Relaxed structures from a DFT study of Ga on Si's site next to a vacancy of Si in Si (Fd-3m)

They can include metastable forms and reference structures, such as a clean host or a free molecule. Learned potentials proposed many of the starting structures, and made any amorphous part.

A periodic cell (GaSi214, charge -1, net moment 2 μB), relaxed in HSE06:
215
Lattice="16.3327 0 0 0 0 16.3327 0 -16.3327 0" pbc="T T T"
Si 0.665 -15.685 0.649
Si 14.323 -2.027 0.649
Si 11.577 -15.655 0.679
Si 6.14 -15.634 0.678
Si 3.399 -12.935 0.677
Si 8.852 -12.925 0.681
Si 14.294 -12.938 0.679
Si 0.679 -10.209 0.679
Si 6.119 -10.203 0.677
Si 11.563 -10.214 0.681
Si 3.39 -7.466 0.668
Si 8.841 -7.481 0.678
Si 14.273 -7.501 0.678
Si 0.588 -4.763 0.68
Si 6.104 -4.751 0.668
Si 11.573 -4.76 0.677
Si 8.847 -2.041 0.679
Si 3.402 -1.95 0.68
Si 4.764 -14.288 2.042
Si 10.212 -14.293 2.04
Si 15.659 -14.306 2.027
Si 2.04 -11.571 2.04
Si 7.484 -11.565 2.039
Si 12.931 -11.574 2.04
Si 4.753 -8.834 2.031
Si 10.203 -8.845 2.039
Si 15.648 -8.848 2.04
Si 2.015 -6.103 2.02
Si 7.472 -6.115 2.031
Si 12.926 -6.126 2.042
Si 4.741 -3.377 2.02
Si 10.209 -3.402 2.04
Si 7.486 -0.677 2.04
Si 12.944 -0.688 2.027
Si 15.616 -3.399 2.058
Si 2.037 -0.645 2.058
Si 8.85 -15.653 3.404
Si 14.294 -15.656 3.396
Si 3.4 -15.635 3.418
Si 0.679 -12.936 3.398
Si 6.124 -12.927 3.402
Si 11.571 -12.933 3.404
Si 3.399 -10.203 3.397
Si 8.845 -10.207 3.402
Si 14.291 -10.211 3.403
Si 0.678 -7.481 3.397
Si 6.119 -7.48 3.397
Si 11.565 -7.486 3.403
Si 3.39 -4.751 3.383
Si 8.841 -4.761 3.397
Si 14.273 -4.762 3.418
Si 0.68 -2.041 3.395
Si 6.119 -2.039 3.397
Si 11.575 -2.04 3.398
Si 2.04 -14.281 4.775
Si 7.486 -14.291 4.764
Si 12.935 -14.296 4.764
Si 4.761 -11.565 4.762
Si 10.208 -11.57 4.763
Si 15.652 -11.574 4.764
Si 2.037 -8.845 4.762
Si 7.482 -8.843 4.76
Si 12.929 -8.847 4.764
Si 4.753 -6.115 4.75
Si 10.203 -6.123 4.762
Si 15.648 -6.123 4.765
Si 2.037 -3.399 4.761
Si 7.484 -3.398 4.762
Si 12.919 -3.402 4.775
Si 4.762 -0.677 4.765
Si 10.213 -0.681 4.764
Si 15.654 -0.683 4.762
Si 0.681 -15.654 6.128
Si 6.125 -15.653 6.128
Si 11.574 -15.656 6.129
Si 3.403 -12.925 6.131
Si 8.848 -12.932 6.126
Si 14.295 -12.936 6.129
Si 0.68 -10.212 6.128
Si 6.124 -10.207 6.123
Si 11.57 -10.21 6.126
Si 3.399 -7.481 6.12
Si 8.845 -7.486 6.123
Si 14.291 -7.487 6.128
Si 0.679 -4.762 6.125
Si 6.119 -4.761 6.119
Si 11.564 -4.765 6.131
Si 3.401 -2.041 6.125
Si 8.85 -2.041 6.128
Si 14.293 -2.042 6.128
Si 4.762 -14.293 7.49
Si 10.21 -14.294 7.488
Si 15.654 -14.298 7.495
Si 2.039 -11.577 7.494
Si 7.485 -11.57 7.486
Si 12.932 -11.572 7.488
Si 4.761 -8.845 7.481
Si 10.208 -8.847 7.486
Si 15.652 -8.847 7.491
Si 2.04 -6.123 7.487
Si 7.484 -6.123 7.481
Si 12.931 -6.123 7.49
Si 4.762 -3.402 7.488
Si 10.216 -3.4 7.494
Si 15.654 -3.401 7.492
Si 2.04 -0.683 7.491
Si 7.486 -0.681 7.49
Si 12.936 -0.682 7.495
Si 6.127 -12.933 8.849
Si 3.403 -10.214 8.842
Si 8.848 -10.21 8.848
Si 6.124 -7.486 8.843
Si 11.572 -7.488 8.85
Si 8.852 -4.764 8.842
Si 3.401 -15.655 8.854
Si 8.851 -15.656 8.852
Si 14.301 -15.662 8.862
Si 0.685 -12.947 8.863
Si 11.573 -12.934 8.851
Si 14.294 -10.213 8.852
Si 0.679 -7.481 8.853
Si 3.399 -4.761 8.851
Si 14.294 -4.763 8.855
Si 0.683 -2.044 8.859
Si 6.12 -2.04 8.853
Si 11.585 -2.047 8.863
Si 2.036 -14.32 10.236
Si 7.486 -14.296 10.213
Si 12.935 -14.297 10.213
Si 4.762 -11.574 10.209
Si 10.21 -11.572 10.21
Si 15.654 -11.579 10.214
Si 2.04 -8.858 10.198
Si 7.486 -8.847 10.207
Si 12.935 -8.847 10.213
Si 4.764 -6.126 10.204
Si 10.212 -6.123 10.209
Si 15.659 -6.111 10.222
Si 2.042 -3.405 10.223
Si 7.497 -3.402 10.198
Si 12.958 -3.398 10.236
Si 4.749 -0.687 10.222
Si 10.217 -0.682 10.214
Si 15.659 -0.689 10.233
Si 0.704 -15.707 11.624
Si 6.118 -15.656 11.572
Si 11.584 -15.662 11.579
Si 3.401 -12.938 11.572
Si 8.851 -12.936 11.573
Si 14.301 -12.946 11.579
Si 0.681 -10.212 11.571
Si 6.125 -10.211 11.569
Si 11.574 -10.213 11.573
Si 3.4 -7.501 11.551
Si 8.85 -7.487 11.569
Si 14.294 -7.48 11.572
Si 6.14 -4.762 11.551
Si 11.577 -4.763 11.572
Si 0.665 -4.733 11.601
Si 14.346 -2.066 11.625
Si 3.372 -2.028 11.6
Si 8.85 -2.042 11.571
Si 4.749 -14.306 12.936
Si 10.217 -14.298 12.932
Si 15.659 -14.317 12.938
Si 2.04 -11.575 12.933
Si 7.486 -11.574 12.93
Si 12.936 -11.579 12.932
Si 4.762 -8.848 12.927
Si 10.213 -8.847 12.93
Si 15.654 -8.846 12.932
Si 2.037 -6.142 12.894
Si 7.486 -6.123 12.927
Si 12.944 -6.111 12.937
Si 4.781 -3.399 12.895
Si 10.214 -3.401 12.933
Si 7.484 -0.683 12.932
Si 12.955 -0.689 12.938
Si 15.768 -3.319 13.046
Si 1.96 -0.795 13.044
Si 3.402 -4.763 14.199
Si 3.372 -15.684 14.278
Si 8.85 -15.654 14.292
Si 14.346 -15.708 14.316
Si 0.683 -12.942 14.293
Si 6.12 -12.936 14.289
Si 11.585 -12.947 14.296
Si 3.401 -10.209 14.29
Si 8.85 -10.212 14.291
Si 14.293 -10.212 14.292
Si 0.68 -7.478 14.291
Si 6.119 -7.48 14.288
Si 11.575 -7.481 14.29
Si 8.847 -4.762 14.29
Si 14.323 -4.733 14.276
Si 6.117 -2.041 14.29
Si 11.581 -2.044 14.293
Si 12.958 -14.32 15.647
Si 10.216 -11.577 15.649
Si 2.037 -8.845 15.648
Si 7.484 -8.845 15.647
Si 4.741 -6.103 15.626
Si 15.616 -6.142 15.648
Si 7.483 -3.399 15.648
Si 15.767 -0.797 15.569
Si 4.781 -0.646 15.649
Si 2.042 -14.307 15.654
Si 7.497 -14.281 15.651
Si 4.762 -11.571 15.651
Si 15.654 -11.575 15.651
Si 12.919 -8.858 15.651
Si 10.209 -6.123 15.651
Ga 2.082 -3.443 15.693
Si 12.945 -3.404 15.653
Si 10.214 -0.683 15.651
